Relaxed structures from a DFT study of F at the coincidence interface of Mo(110) with N-terminated TiN(111)

They can include metastable forms and reference structures, such as a clean host or a free molecule. Learned potentials proposed many of the starting structures, and made any amorphous part.

A periodic cell (FMo83N52Ti39), relaxed in r2SCAN with the first 40 atoms held:
175
Lattice="7.2762 2.5725 0 -1.819 12.8626 0 -0.2757 -3.5504 21.373" pbc="T T T"
Ti 0.015 -1.74 17.378
Ti 2.944 -1.738 17.407
Ti 1.447 0.794 17.412
Ti 4.363 0.821 17.388
Ti 2.827 3.326 17.446
Ti 5.783 3.336 17.439
Ti 4.052 11.103 17.44
Ti -0.108 3.313 17.484
Ti 4.223 5.902 17.507
Ti -0.28 8.522 17.497
Ti 1.272 5.947 17.57
Ti 2.655 8.497 17.606
Ti 5.615 8.504 17.551
N -0.018 -0.075 18.58
N 2.939 -0.001 18.638
N 1.364 2.379 18.619
N 4.292 2.438 18.578
N 1.493 -2.5 18.743
N 5.896 0.07 18.739
N 2.763 4.922 18.721
N 5.657 4.893 18.734
N -0.099 4.889 18.769
N 4.308 7.502 18.804
N 2.532 10.395 18.79
N 5.403 10.395 18.83
N 1.118 7.726 18.938
Mo 1.327 3.854 20.045
Mo 0.167 -1.526 20.117
Mo 2.932 -1.48 20.129
Mo 4.039 3.883 20.07
Mo 5.771 6.43 20.092
Mo 2.882 6.502 20.074
Mo -0.609 1.146 20.228
Mo 2.06 1.147 20.243
Mo 4.737 1.131 20.185
Mo -0.511 8.806 20.2
Mo 3.935 11.397 20.162
Mo 0.17 6.25 20.304
Mo 4.79 8.903 20.287
Mo 2.164 9.014 20.381
Mo 1.465 3.439 0.999
Mo 4.181 3.443 1.027
Mo 6.902 3.441 1.042
Mo 5.997 6.036 0.961
Mo 0.527 6.057 0.998
Mo 3.25 6.053 0.962
Mo 2.366 8.618 1.017
Mo 5.077 8.637 1.01
Mo 2.341 0.887 1.075
Mo -0.382 8.593 1.097
Mo -1.29 11.185 1.114
Mo 1.446 11.165 1.12
Mo 4.177 11.158 1.104
Mo 3.269 13.77 1.139
Mo -0.367 4.745 3.241
Mo 2.346 4.749 3.236
Mo 4.193 7.317 3.248
Mo 0.5 2.175 3.26
Mo 3.226 2.171 3.273
Mo 5.962 2.173 3.291
Mo 5.059 4.748 3.257
Mo 1.467 7.313 3.263
Mo 0.53 9.874 3.311
Mo 3.271 9.879 3.297
Mo 6.006 9.876 3.287
Mo -0.397 12.451 3.295
Mo 2.335 12.452 3.315
Mo 5.072 12.45 3.326
Mo 2.324 0.873 5.485
Mo 1.434 3.448 5.46
Mo 6.897 3.44 5.469
Mo 4.157 3.458 5.466
Mo 0.54 6.023 5.487
Mo 3.262 6.035 5.481
Mo 5.993 6.026 5.49
Mo -0.379 8.591 5.511
Mo 2.347 8.597 5.486
Mo 5.087 8.595 5.489
Mo -1.319 11.148 5.502
Mo 1.421 11.155 5.506
Mo 4.154 11.153 5.514
Mo 3.234 13.726 5.501
Mo 5.06 4.636 7.62
Mo 1.343 -0.473 7.705
Mo 0.508 2.147 7.748
Mo 3.168 2.104 7.685
Mo 5.896 2.124 7.701
Mo -0.194 4.792 7.671
Mo 2.398 4.757 7.688
Mo -1.252 7.315 7.749
Mo 1.506 7.345 7.732
Mo 4.155 7.342 7.672
Mo 2.261 12.404 7.743
Mo 0.498 9.848 7.762
Mo 3.267 9.861 7.755
Mo 5.003 12.422 7.766
F 5.606 6.817 9.254
Mo 1.597 0.676 10.026
Mo 4.576 0.797 10.026
Mo 2.945 3.291 10.033
Mo 3.949 5.769 10.021
Mo 2.662 8.435 10.036
Mo -0.184 8.5 10.035
Mo -1.593 11.096 10.044
Mo 1.328 11.059 10.009
Mo 4.161 11.081 10.03
Mo 5.899 3.382 10.071
Mo 1.165 5.905 10.052
Mo 5.541 8.74 10.116
Mo 0.069 3.221 10.2
N 3.066 -0.067 11.288
N 0.088 -0.037 11.304
N 1.496 2.466 11.332
N 4.401 2.529 11.305
N -0.25 5.099 11.335
N 5.652 5.127 11.277
N 4.144 7.61 11.313
N -0.19 10.217 11.323
N 2.704 10.183 11.338
N 4.17 12.796 11.312
N 2.666 5.058 11.361
N 1.229 7.622 11.36
N 5.606 10.29 11.383
Ti 1.544 -0.907 12.539
Ti 2.899 1.677 12.549
Ti 5.872 1.661 12.526
Ti 2.655 11.93 12.548
Ti -0.061 1.672 12.558
Ti 1.322 4.242 12.592
Ti 4.295 4.23 12.583
Ti -0.195 6.76 12.633
Ti 2.736 6.807 12.624
Ti 5.644 6.78 12.555
Ti -1.698 9.338 12.604
Ti 4.136 9.335 12.617
Ti 1.221 9.355 12.6
N 0.075 -1.787 13.741
N 1.467 0.789 13.736
N 4.412 0.793 13.727
N 5.789 3.362 13.742
N -0.116 3.367 13.777
N 2.836 3.366 13.77
N 1.276 5.932 13.824
N 4.214 5.935 13.796
N -0.229 8.488 13.813
N 2.688 8.492 13.825
N 5.616 8.494 13.814
N 1.189 11.069 13.764
N 4.114 11.064 13.795
Ti 0.012 -0.069 14.975
Ti 2.963 -0.087 14.995
Ti 5.878 -0.077 15.013
Ti 1.392 2.477 14.989
Ti 4.351 2.5 14.99
Ti 2.765 5.058 15.035
Ti 5.712 5.064 14.999
Ti -0.279 10.208 15.031
Ti -0.178 5.05 15.068
Ti 1.238 7.636 15.104
Ti 4.171 7.635 15.089
Ti 2.656 10.199 15.05
Ti 5.593 10.211 15.081
N 1.485 -0.917 16.187
N 4.425 -0.927 16.22
N -0.066 1.639 16.209
N 2.886 1.643 16.183
N 5.829 1.653 16.181
N 4.268 4.207 16.236
N 1.318 4.204 16.28
N -0.209 6.771 16.339
N 2.723 6.772 16.339
N 5.66 6.771 16.309
N 4.126 9.343 16.338
N -1.737 9.361 16.256
N 1.206 9.351 16.304

A periodic cell (FMo82N52Ti39), relaxed in r2SCAN with the first 40 atoms held:
174
Lattice="7.2762 2.5725 0 -1.819 12.8626 0 -0.2757 -3.5504 21.373" pbc="T T T"
Ti 0.015 -1.74 17.378
Ti 2.944 -1.738 17.407
Ti 1.447 0.794 17.412
Ti 4.363 0.821 17.388
Ti 2.827 3.326 17.446
Ti 5.783 3.336 17.439
Ti 4.052 11.103 17.44
Ti -0.108 3.313 17.484
Ti 4.223 5.902 17.507
Ti -0.28 8.522 17.497
Ti 1.272 5.947 17.57
Ti 2.655 8.497 17.606
Ti 5.615 8.504 17.551
N -0.018 -0.075 18.58
N 2.939 -0.001 18.638
N 1.364 2.379 18.619
N 4.292 2.438 18.578
N 1.493 -2.5 18.743
N 5.896 0.07 18.739
N 2.763 4.922 18.721
N 5.657 4.893 18.734
N -0.099 4.889 18.769
N 4.308 7.502 18.804
N 2.532 10.395 18.79
N 5.403 10.395 18.83
N 1.118 7.726 18.938
Mo 1.327 3.854 20.045
Mo 0.167 -1.526 20.117
Mo 2.932 -1.48 20.129
Mo 4.039 3.883 20.07
Mo 5.771 6.43 20.092
Mo 2.882 6.502 20.074
Mo -0.609 1.146 20.228
Mo 2.06 1.147 20.243
Mo 4.737 1.131 20.185
Mo -0.511 8.806 20.2
Mo 3.935 11.397 20.162
Mo 0.17 6.25 20.304
Mo 4.79 8.903 20.287
Mo 2.164 9.014 20.381
Mo 1.45 3.448 1.007
Mo 6.888 3.449 1.048
Mo 4.165 3.453 1.037
Mo 5.985 6.047 0.973
Mo 0.516 6.067 1.011
Mo 3.237 6.064 0.973
Mo 2.352 8.627 1.027
Mo 5.063 8.646 1.018
Mo 2.322 0.895 1.08
Mo -0.396 8.599 1.109
Mo -1.305 11.191 1.123
Mo 1.429 11.171 1.131
Mo 4.159 11.164 1.118
Mo 3.249 13.779 1.15
Mo 0.475 2.195 3.279
Mo 3.196 2.194 3.289
Mo 5.936 2.192 3.301
Mo -0.398 4.761 3.258
Mo 2.318 4.768 3.26
Mo 5.034 4.765 3.268
Mo 1.438 7.323 3.292
Mo 4.159 7.333 3.267
Mo 0.505 9.886 3.336
Mo 3.243 9.887 3.314
Mo 5.979 9.891 3.309
Mo -0.428 12.468 3.311
Mo 2.304 12.469 3.324
Mo 5.042 12.463 3.341
Mo 2.284 0.892 5.504
Mo 5 0.889 5.497
Mo 1.396 3.489 5.492
Mo 4.12 3.485 5.482
Mo 6.845 3.474 5.502
Mo 3.233 6.048 5.509
Mo 0.497 6.055 5.535
Mo 5.955 6.058 5.502
Mo -0.44 8.612 5.546
Mo 2.295 8.605 5.546
Mo 5.044 8.612 5.522
Mo -1.37 11.175 5.524
Mo 1.368 11.167 5.537
Mo 4.099 11.176 5.534
Mo 1.283 -0.443 7.749
Mo 0.485 2.206 7.722
Mo 3.156 2.157 7.692
Mo 5.837 2.162 7.716
Mo 2.372 4.806 7.742
Mo 5.073 4.794 7.734
Mo 4.178 7.373 7.738
Mo -0.353 4.827 7.76
Mo 1.471 7.325 7.756
Mo 0.378 9.912 7.816
Mo 3.188 9.875 7.795
Mo 5.884 9.937 7.788
Mo 2.185 12.419 7.753
Mo 4.877 12.479 7.775
F 0.052 8.234 9.107
Mo 4.571 0.761 10.02
Mo 4.182 11.034 10.046
Mo -1.606 11.07 10.046
Mo 1.341 11.107 10.049
Mo 1.623 0.782 10.057
Mo -0.1 3.282 10.071
Mo 2.912 3.278 10.071
Mo 5.937 3.318 10.071
Mo 1.356 5.811 10.139
Mo 4.245 5.871 10.069
Mo 2.74 8.394 10.124
Mo 5.589 8.384 10.085
N 0.116 -0.042 11.308
N 3.064 -0.04 11.318
N 1.419 2.536 11.325
N 4.423 2.522 11.296
N -0.175 5.047 11.348
N 5.588 10.143 11.343
N -0.19 10.245 11.33
N 2.703 10.164 11.334
N 4.165 12.778 11.295
N 2.808 5.04 11.369
N 5.726 5.088 11.352
N 1.284 7.575 11.365
N 4.183 7.585 11.385
Ti 1.546 -0.919 12.51
Ti 5.886 1.648 12.532
Ti -0.185 6.823 12.479
Ti -1.658 9.302 12.458
Ti 1.182 9.311 12.466
Ti 2.664 11.909 12.549
Ti -0.021 1.675 12.57
Ti 2.931 1.675 12.551
Ti 1.335 4.232 12.607
Ti 4.293 4.235 12.584
Ti 2.75 6.77 12.612
Ti 5.684 6.795 12.631
Ti 4.143 9.334 12.586
N 0.089 -1.811 13.72
N 1.481 0.792 13.744
N 4.425 0.773 13.725
N 5.806 3.351 13.741
N 1.198 11.049 13.741
N -0.098 3.363 13.797
N 2.85 3.362 13.769
N 1.286 5.93 13.807
N 4.246 5.925 13.829
N -0.224 8.477 13.768
N 2.688 8.475 13.814
N 5.633 8.502 13.802
N 4.133 11.049 13.761
Ti 0.025 -0.075 14.985
Ti 2.963 -0.085 14.99
Ti 5.894 -0.1 14.996
Ti 1.401 2.485 14.995
Ti 4.358 2.486 14.988
Ti 2.794 5.041 15.044
Ti 5.739 5.044 15.019
Ti -0.273 10.201 15.01
Ti 2.657 10.181 15.046
Ti -0.154 5.056 15.071
Ti 1.255 7.617 15.096
Ti 4.179 7.618 15.111
Ti 5.599 10.191 15.064
N 1.494 -0.931 16.182
N 4.426 -0.931 16.21
N -0.049 1.631 16.216
N 2.892 1.641 16.187
N 5.835 1.639 16.177
N 4.284 4.199 16.245
N -1.732 9.352 16.242
N 1.328 4.21 16.287
N -0.207 6.772 16.338
N 2.726 6.769 16.341
N 5.673 6.769 16.308
N 1.203 9.344 16.298
N 4.127 9.34 16.331

A periodic cell (FMo82N52Ti39), relaxed in r2SCAN with the first 40 atoms held:
174
Lattice="7.2762 2.5725 0 -1.819 12.8626 0 -0.2757 -3.5504 21.373" pbc="T T T"
Ti 0.015 -1.74 17.378
Ti 2.944 -1.738 17.407
Ti 1.447 0.794 17.412
Ti 4.363 0.821 17.388
Ti 2.827 3.326 17.446
Ti 5.783 3.336 17.439
Ti 4.052 11.103 17.44
Ti -0.108 3.313 17.484
Ti 4.223 5.902 17.507
Ti -0.28 8.522 17.497
Ti 1.272 5.947 17.57
Ti 2.655 8.497 17.606
Ti 5.615 8.504 17.551
N -0.018 -0.075 18.58
N 2.939 -0.001 18.638
N 1.364 2.379 18.619
N 4.292 2.438 18.578
N 1.493 -2.5 18.743
N 5.896 0.07 18.739
N 2.763 4.922 18.721
N 5.657 4.893 18.734
N -0.099 4.889 18.769
N 4.308 7.502 18.804
N 2.532 10.395 18.79
N 5.403 10.395 18.83
N 1.118 7.726 18.938
Mo 1.327 3.854 20.045
Mo 0.167 -1.526 20.117
Mo 2.932 -1.48 20.129
Mo 4.039 3.883 20.07
Mo 5.771 6.43 20.092
Mo 2.882 6.502 20.074
Mo -0.609 1.146 20.228
Mo 2.06 1.147 20.243
Mo 4.737 1.131 20.185
Mo -0.511 8.806 20.2
Mo 3.935 11.397 20.162
Mo 0.17 6.25 20.304
Mo 4.79 8.903 20.287
Mo 2.164 9.014 20.381
Mo 1.456 3.445 1.003
Mo 4.17 3.449 1.042
Mo 5.987 6.045 0.961
Mo 0.52 6.068 1.006
Mo 3.241 6.067 0.961
Mo 2.354 8.631 1.021
Mo 5.066 8.65 1.01
Mo 2.331 0.894 1.079
Mo 6.895 3.451 1.05
Mo -0.395 8.605 1.105
Mo -1.305 11.197 1.126
Mo 1.432 11.175 1.13
Mo 4.161 11.173 1.115
Mo 3.253 13.779 1.146
Mo -0.389 4.767 3.235
Mo 5.034 4.759 3.249
Mo 0.482 2.189 3.266
Mo 3.203 2.19 3.291
Mo 5.947 2.2 3.316
Mo 2.32 4.759 3.257
Mo 1.446 7.329 3.276
Mo 4.163 7.334 3.251
Mo 0.509 9.897 3.329
Mo 3.251 9.895 3.308
Mo 5.984 9.898 3.3
Mo -0.42 12.474 3.314
Mo 2.305 12.483 3.338
Mo 5.05 12.472 3.347
Mo 5.961 6.052 5.425
Mo 2.25 0.916 5.536
Mo 5.005 0.88 5.521
Mo 1.405 3.489 5.48
Mo 4.126 3.48 5.486
Mo 6.831 3.479 5.501
Mo 0.515 6.049 5.503
Mo 3.248 6.06 5.478
Mo -0.41 8.613 5.525
Mo 2.323 8.617 5.513
Mo 5.062 8.618 5.496
Mo -1.359 11.185 5.532
Mo 1.389 11.174 5.522
Mo 4.121 11.175 5.532
Mo 1.298 -0.433 7.72
Mo 5.824 2.132 7.732
Mo 3.114 2.172 7.702
Mo 5.069 4.687 7.667
Mo -0.299 4.812 7.656
Mo 2.444 4.82 7.698
Mo 4.223 7.35 7.703
Mo 1.467 7.351 7.743
Mo -1.275 7.329 7.753
Mo 0.456 9.886 7.771
Mo 3.238 9.872 7.768
Mo 2.196 12.437 7.758
Mo 4.966 12.42 7.773
F -0.076 2.742 8.097
Mo 1.68 0.799 10.022
Mo 4.588 0.754 10.038
Mo 2.683 8.428 10.033
Mo 5.595 8.418 10.033
Mo -0.207 8.452 10.043
Mo 1.305 11.033 10.028
Mo 4.185 11.027 10.035
Mo -1.603 11.06 10.014
Mo -0.073 3.296 10.075
Mo 2.904 3.302 10.066
Mo 5.891 3.294 10.125
Mo 1.275 5.858 10.051
Mo 4.235 5.876 10.06
N 0.134 -0.057 11.284
N 3.045 -0.073 11.285
N 1.427 2.529 11.32
N 4.388 2.515 11.317
N -0.185 5.026 11.334
N 2.77 5.081 11.334
N 5.733 5.096 11.325
N 1.243 7.594 11.343
N 4.16 7.614 11.339
N -0.193 10.191 11.315
N 2.712 10.16 11.327
N 5.615 10.154 11.331
N 4.186 12.766 11.307
Ti 1.537 -0.933 12.526
Ti 5.879 1.642 12.516
Ti -0.028 1.661 12.543
Ti 2.921 1.67 12.539
Ti 2.662 11.907 12.537
Ti 1.337 4.231 12.578
Ti 4.292 4.24 12.576
Ti -0.188 6.756 12.611
Ti 2.745 6.775 12.604
Ti 5.68 6.781 12.602
Ti -1.684 9.322 12.57
Ti 1.241 9.326 12.588
Ti 4.166 9.328 12.601
N 0.081 -1.806 13.735
N 1.475 0.778 13.724
N 4.413 0.777 13.719
N 5.802 3.351 13.73
N -0.097 3.356 13.779
N 2.849 3.361 13.754
N 1.29 5.921 13.808
N 4.228 5.929 13.8
N -0.22 8.472 13.793
N 2.703 8.479 13.813
N 5.631 8.485 13.813
N 4.123 11.047 13.774
N 1.195 11.052 13.753
Ti 0.019 -0.083 14.976
Ti 2.959 -0.094 14.986
Ti 5.885 -0.096 14.997
Ti 1.399 2.477 14.983
Ti 4.355 2.49 14.986
Ti 5.727 5.048 15.002
Ti 2.779 5.05 15.034
Ti -0.274 10.193 15.022
Ti 2.662 10.19 15.049
Ti -0.16 5.046 15.068
Ti 1.247 7.621 15.092
Ti 4.179 7.624 15.088
Ti 5.598 10.195 15.066
N 1.491 -0.928 16.185
N 4.426 -0.929 16.215
N -0.056 1.63 16.207
N 2.889 1.637 16.181
N 5.831 1.643 16.175
N 4.277 4.202 16.237
N -1.735 9.353 16.248
N 1.326 4.203 16.281
N -0.205 6.768 16.339
N 2.727 6.771 16.34
N 5.667 6.768 16.306
N 1.209 9.344 16.301
N 4.129 9.339 16.336

A periodic cell (FMo82N52Ti39), relaxed in r2SCAN with the first 40 atoms held:
174
Lattice="7.2762 2.5725 0 -1.819 12.8626 0 -0.2757 -3.5504 21.373" pbc="T T T"
Ti 0.015 -1.74 17.378
Ti 2.944 -1.738 17.407
Ti 1.447 0.794 17.412
Ti 4.363 0.821 17.388
Ti 2.827 3.326 17.446
Ti 5.783 3.336 17.439
Ti 4.052 11.103 17.44
Ti -0.108 3.313 17.484
Ti 4.223 5.902 17.507
Ti -0.28 8.522 17.497
Ti 1.272 5.947 17.57
Ti 2.655 8.497 17.606
Ti 5.615 8.504 17.551
N -0.018 -0.075 18.58
N 2.939 -0.001 18.638
N 1.364 2.379 18.619
N 4.292 2.438 18.578
N 1.493 -2.5 18.743
N 5.896 0.07 18.739
N 2.763 4.922 18.721
N 5.657 4.893 18.734
N -0.099 4.889 18.769
N 4.308 7.502 18.804
N 2.532 10.395 18.79
N 5.403 10.395 18.83
N 1.118 7.726 18.938
Mo 1.327 3.854 20.045
Mo 0.167 -1.526 20.117
Mo 2.932 -1.48 20.129
Mo 4.039 3.883 20.07
Mo 5.771 6.43 20.092
Mo 2.882 6.502 20.074
Mo -0.609 1.146 20.228
Mo 2.06 1.147 20.243
Mo 4.737 1.131 20.185
Mo -0.511 8.806 20.2
Mo 3.935 11.397 20.162
Mo 0.17 6.25 20.304
Mo 4.79 8.903 20.287
Mo 2.164 9.014 20.381
Mo 1.474 3.445 1.008
Mo 4.188 3.449 1.034
Mo 6.914 3.448 1.045
Mo 6.005 6.04 0.966
Mo 0.54 6.063 1.002
Mo 3.26 6.061 0.967
Mo 2.381 8.623 1.017
Mo 5.091 8.643 1.014
Mo 2.348 0.894 1.072
Mo -0.366 8.598 1.101
Mo -1.276 11.19 1.116
Mo 1.458 11.172 1.126
Mo 4.191 11.162 1.105
Mo 3.278 13.777 1.141
Mo 2.37 4.767 3.248
Mo 0.527 2.2 3.267
Mo 3.256 2.191 3.289
Mo 5.992 2.191 3.292
Mo -0.345 4.76 3.256
Mo 5.087 4.765 3.266
Mo 1.491 7.322 3.28
Mo 4.213 7.327 3.263
Mo 0.562 9.883 3.314
Mo 3.295 9.888 3.306
Mo 6.029 9.888 3.294
Mo -0.374 12.475 3.305
Mo 2.357 12.466 3.313
Mo 5.095 12.465 3.329
Mo 2.361 0.903 5.494
Mo 1.469 3.489 5.482
Mo 4.184 3.492 5.466
Mo 6.918 3.478 5.489
Mo 0.57 6.041 5.499
Mo 3.303 6.044 5.507
Mo 6.023 6.047 5.508
Mo -0.342 8.608 5.513
Mo 2.389 8.605 5.511
Mo 5.115 8.617 5.505
Mo -1.261 11.167 5.494
Mo 1.467 11.177 5.514
Mo 4.19 11.172 5.515
Mo 3.279 13.767 5.506
Mo 6.009 2.192 7.574
Mo 1.428 -0.425 7.709
Mo 3.25 2.157 7.69
Mo -0.272 4.814 7.724
Mo 2.469 4.791 7.728
Mo -1.22 7.324 7.747
Mo 1.535 7.339 7.745
Mo 4.269 7.359 7.738
Mo 5.088 12.423 7.734
Mo 0.586 2.235 7.758
Mo 5.157 4.805 7.761
Mo 0.552 9.872 7.767
Mo 3.291 9.895 7.776
Mo 2.323 12.457 7.754
F 5.898 2.108 9.595
Mo 1.183 5.872 10.047
Mo -0.22 8.441 10.018
Mo 5.563 8.473 10.048
Mo 1.286 11.063 10.036
Mo 4.196 11.118 10.018
Mo 1.524 0.739 10.069
Mo -0.171 3.307 10.079
Mo 2.816 3.307 10.068
Mo 4.141 5.903 10.075
Mo 2.676 8.468 10.053
Mo -1.522 11.097 10.071
Mo 4.309 0.814 10.158
N 1.341 2.533 11.31
N 2.698 5.082 11.336
N 5.658 5.111 11.341
N 1.226 7.609 11.341
N -0.212 10.174 11.309
N 2.71 10.204 11.328
N 5.59 10.2 11.335
N 4.12 12.834 11.274
N 0.129 -0.097 11.411
N 2.967 -0.107 11.359
N 4.254 2.525 11.378
N -0.231 5.072 11.351
N 4.132 7.636 11.357
Ti -0.128 1.639 12.442
Ti 5.823 1.69 12.483
Ti 4.278 4.197 12.478
Ti 1.554 -0.918 12.581
Ti 2.828 1.673 12.559
Ti 1.3 4.232 12.596
Ti -0.206 6.779 12.607
Ti 2.719 6.78 12.619
Ti 5.634 6.799 12.577
Ti -1.738 9.345 12.575
Ti 1.197 9.349 12.577
Ti 4.143 9.342 12.609
Ti 2.66 11.92 12.554
N 0.052 -1.797 13.743
N 4.381 0.79 13.724
N 5.76 3.367 13.727
N 1.413 0.783 13.76
N -0.138 3.354 13.766
N 2.81 3.366 13.758
N 1.262 5.931 13.808
N 4.201 5.929 13.789
N -0.239 8.486 13.8
N 2.68 8.486 13.808
N 5.61 8.505 13.824
N 1.195 11.044 13.789
N 4.105 11.058 13.79
Ti -0.007 -0.081 14.984
Ti 2.947 -0.094 14.999
Ti 5.869 -0.082 15.005
Ti 1.357 2.472 14.993
Ti 4.317 2.499 14.983
Ti 2.752 5.053 15.03
Ti 5.697 5.063 15
Ti -0.288 10.191 15.038
Ti 2.65 10.196 15.047
Ti -0.182 5.066 15.072
Ti 1.244 7.618 15.1
Ti 4.164 7.642 15.105
Ti 5.583 10.209 15.067
N 1.477 -0.926 16.188
N 4.419 -0.928 16.224
N -0.08 1.632 16.209
N 2.872 1.641 16.181
N 5.81 1.649 16.177
N 4.262 4.205 16.236
N 1.313 4.204 16.278
N -0.214 6.777 16.34
N 2.724 6.772 16.341
N 5.661 6.77 16.305
N 1.205 9.346 16.302
N 4.126 9.347 16.341
N -1.746 9.36 16.254

A slab (FMo82N52Ti39), relaxed in r2SCAN with the first 40 atoms held:
174
Lattice="7.2762 2.5725 0 -1.819 12.8626 0 0 0 32.88" pbc="T T F"
Ti 1.447 0.794 12.41
Ti 2.827 3.326 12.444
Ti 5.783 3.336 12.438
Ti 1.125 11.125 12.406
Ti 4.052 11.103 12.439
Ti 2.544 13.684 12.387
Ti 5.472 13.695 12.376
Ti -0.108 3.313 12.483
Ti 4.223 5.902 12.506
Ti -0.28 8.522 12.495
Ti 5.615 8.504 12.55
Ti 1.272 5.947 12.568
Ti 2.655 8.497 12.605
N 1.364 2.379 13.618
N 4.292 2.438 13.577
N 1.12 12.862 13.637
N 5.439 15.36 13.578
N 2.763 4.922 13.72
N 5.657 4.893 13.733
N -0.326 10.363 13.742
N 4.077 12.933 13.737
N -0.099 4.889 13.768
N 4.308 7.502 13.803
N 2.532 10.395 13.789
N 5.403 10.395 13.829
N 1.118 7.726 13.937
Mo 1.327 3.854 15.044
Mo 4.039 3.883 15.068
Mo 5.771 6.43 15.09
Mo 2.882 6.502 15.072
Mo 1.113 11.383 15.127
Mo 5.624 13.909 15.115
Mo 2.06 1.147 15.241
Mo 6.667 3.719 15.226
Mo -0.511 8.806 15.199
Mo 3.935 11.397 15.161
Mo 2.918 13.994 15.183
Mo 0.17 6.25 15.302
Mo 4.79 8.903 15.285
Mo 2.164 9.014 15.379
N 1.363 2.516 6.519
N 4.303 2.508 6.507
N 5.699 5.094 6.538
N -0.302 10.194 6.533
N 1.09 12.778 6.503
N 4.032 12.771 6.515
N 5.425 15.36 6.5
N -0.176 5.085 6.577
N 2.76 5.092 6.558
N 1.231 7.635 6.587
N 4.165 7.645 6.587
N 2.636 10.193 6.555
N 5.572 10.198 6.574
Ti -0.104 1.63 7.283
Ti 2.834 1.625 7.273
Ti 1.299 4.21 7.331
Ti 4.235 4.208 7.304
Ti -0.384 11.911 7.28
Ti 2.557 11.912 7.297
Ti 5.499 11.915 7.321
Ti 3.953 14.485 7.274
Ti -0.235 6.782 7.384
Ti 2.703 6.784 7.379
Ti 5.639 6.787 7.36
Ti 1.163 9.346 7.35
Ti 4.104 9.35 7.372
N 1.431 0.797 8.807
N 2.82 3.378 8.849
N 5.766 3.375 8.822
N 1.159 11.055 8.845
N 2.554 13.647 8.806
N 5.497 13.635 8.82
N -0.118 3.372 8.877
N 1.287 5.933 8.917
N 4.218 5.938 8.902
N -0.245 8.485 8.899
N 2.691 8.492 8.92
N 5.625 8.498 8.921
N 4.093 11.053 8.873
Ti 1.372 2.464 9.946
Ti 5.439 15.34 9.95
Ti 4.321 2.475 9.951
Ti 5.705 5.049 9.968
Ti 2.761 5.056 10.002
Ti -0.304 10.201 9.984
Ti 2.642 10.196 10.017
Ti 5.59 10.205 10.05
Ti 1.106 12.769 9.954
Ti 4.034 12.773 9.964
Ti -0.167 5.067 10.06
Ti 1.248 7.635 10.094
Ti 4.177 7.643 10.089
N -0.066 1.634 11.196
N 2.874 1.64 11.173
N 4.273 4.204 11.227
N -0.345 11.935 11.176
N 2.589 11.936 11.207
N 5.526 11.936 11.243
N 3.993 14.505 11.169
N 1.329 4.203 11.272
N -0.211 6.778 11.333
N 2.729 6.773 11.337
N 5.67 6.77 11.3
N 1.194 9.359 11.294
N 4.12 9.353 11.329
Mo 2.982 2.505 17.341
Mo 5.729 2.488 17.345
Mo 0.259 2.508 17.379
Mo 2.099 5.07 17.388
Mo 4.81 5.089 17.378
Mo -0.625 12.756 17.375
Mo 2.09 12.762 17.411
Mo 4.812 12.763 17.419
Mo -0.647 5.047 17.467
Mo 1.179 7.623 17.489
Mo 3.91 7.615 17.48
Mo 0.252 10.211 17.456
Mo 2.996 10.229 17.514
Mo 5.717 10.216 17.493
Mo 2.081 1.205 19.632
Mo 1.198 3.766 19.63
Mo 3.924 3.764 19.627
Mo 6.643 3.77 19.625
Mo 2.975 14.07 19.644
Mo 0.274 6.333 19.674
Mo 3.01 6.337 19.656
Mo 5.742 6.326 19.655
Mo -0.657 8.919 19.667
Mo 2.075 8.925 19.689
Mo 4.814 8.916 19.691
Mo -1.582 11.501 19.657
Mo 1.143 11.503 19.668
Mo 3.881 11.511 19.679
Mo 0.263 2.468 21.888
Mo 2.984 2.492 21.862
Mo 5.707 2.479 21.904
Mo 2.093 5.038 21.871
Mo 4.822 5.046 21.868
Mo -0.639 5.052 21.869
Mo 1.179 7.631 21.874
Mo 3.909 7.624 21.876
Mo 0.264 10.229 21.896
Mo 2.989 10.218 21.894
Mo 5.723 10.215 21.88
Mo -0.655 12.786 21.901
Mo 2.078 12.805 21.902
Mo 4.813 12.782 21.867
Mo 1.151 3.791 24.073
Mo 3.907 3.76 24.131
Mo 0.269 6.347 24.108
Mo 2.994 6.345 24.096
Mo 5.72 6.341 24.132
Mo -0.619 8.926 24.095
Mo 2.1 8.918 24.124
Mo 4.823 8.923 24.108
Mo -1.591 11.512 24.145
Mo 3.889 11.516 24.134
Mo 2.982 14.062 24.076
Mo 2.093 1.183 24.161
Mo 6.642 3.786 24.164
Mo 1.175 11.511 24.158
Mo 2.932 2.613 26.137
Mo -0.612 5.034 26.237
Mo 2.096 5.055 26.233
Mo 4.734 5.167 26.22
Mo 1.159 7.614 26.22
Mo 3.016 10.144 26.198
Mo 0.232 10.192 26.214
Mo 5.679 10.229 26.249
Mo 4.965 12.644 26.217
Mo -0.7 12.706 26.154
Mo 0.272 2.542 26.289
Mo 3.907 7.631 26.261
F 0.232 0.986 27.704
